Relaxed surfaces of NiSi3 (P21/m)

Miller indices refer to the conventional cell with roughly a = 3.8 Å, b = 3.8 Å, c = 7.9 Å, beta = 90.2°. A slab's termination, or an adsorbate's site, needn't be the most stable one. Unless it was free, the lattice is the bulk crystal's, which may come from another functional.

A (001) slab (2 Ni and 6 Si atoms), relaxed in RPBE:
8
Lattice="3.8194 0 0 0 3.8535 0 0 0 19.5339" pbc="T T F"
Si 2.865 0.966 6.961
Si 0.955 2.895 6.957
Ni 2.865 2.891 8.465
Si 2.865 0.964 9.759
Si 0.955 2.89 9.774
Ni 0.955 0.963 11.069
Si 2.865 0.959 12.577
Si 0.955 2.887 12.573

A (001) slab with CO added as an adsorbate (1 C, 4 Ni, 1 O and 12 Si atoms), relaxed in RPBE with the first 10 atoms held:
18
Lattice="3.8194 3.8535 0 -3.8194 3.8535 0 0 0 19.5339" pbc="T T F"
Si -0.955 0.966 5.711
Si -2.865 2.895 5.707
Si 0.955 2.895 5.707
Si -0.955 4.82 5.711
Ni -0.955 2.891 7.215
Ni 2.865 2.891 7.215
Si -0.955 0.964 8.509
Si -2.865 2.89 8.524
Si 0.955 2.89 8.524
Si -0.955 4.817 8.509
Ni 0.923 4.783 9.757
Ni -2.825 4.854 10.005
Si -2.729 2.834 11.241
Si -1.014 1.101 11.255
Si 1.26 3.053 11.345
Si -0.798 5.149 11.351
C -0.085 3.793 12.679
O -0.234 3.638 13.854

A (001) slab with CO added as an adsorbate (1 C, 4 Ni, 1 O and 12 Si atoms), relaxed in RPBE with the first 10 atoms held:
18
Lattice="3.8194 3.8535 0 -3.8194 3.8535 0 0 0 19.5339" pbc="T T F"
Si -0.955 0.966 5.711
Si -2.865 2.895 5.707
Si 0.955 2.895 5.707
Si -0.955 4.82 5.711
Ni -0.955 2.891 7.215
Ni 2.865 2.891 7.215
Si -0.955 0.964 8.509
Si -2.865 2.89 8.524
Si 0.955 2.89 8.524
Si -0.955 4.817 8.509
Ni -2.854 4.816 9.874
Ni 0.944 4.816 9.874
Si -0.955 4.817 11.213
Si 0.956 2.889 11.356
Si 2.865 4.814 11.422
Si 0.953 6.742 11.356
C -0.955 4.772 13.075
O -0.955 4.76 14.233

A (001) slab (4 Ni and 12 Si atoms), relaxed in RPBE with the first 10 atoms held:
16
Lattice="3.8194 3.8535 0 -3.8194 3.8535 0 0 0 19.5339" pbc="T T F"
Si -0.955 0.966 5.711
Si -2.865 2.895 5.707
Si 0.955 2.895 5.707
Si -0.955 4.82 5.711
Ni -0.955 2.891 7.215
Ni 2.865 2.891 7.215
Si -0.955 0.964 8.509
Si -2.865 2.89 8.524
Si 0.955 2.89 8.524
Si -0.955 4.817 8.509
Ni 0.955 4.816 9.644
Ni 0.955 0.963 10.078
Si 0.955 3.075 11.284
Si -0.774 4.817 11.289
Si 2.684 4.817 11.289
Si 0.955 6.558 11.284
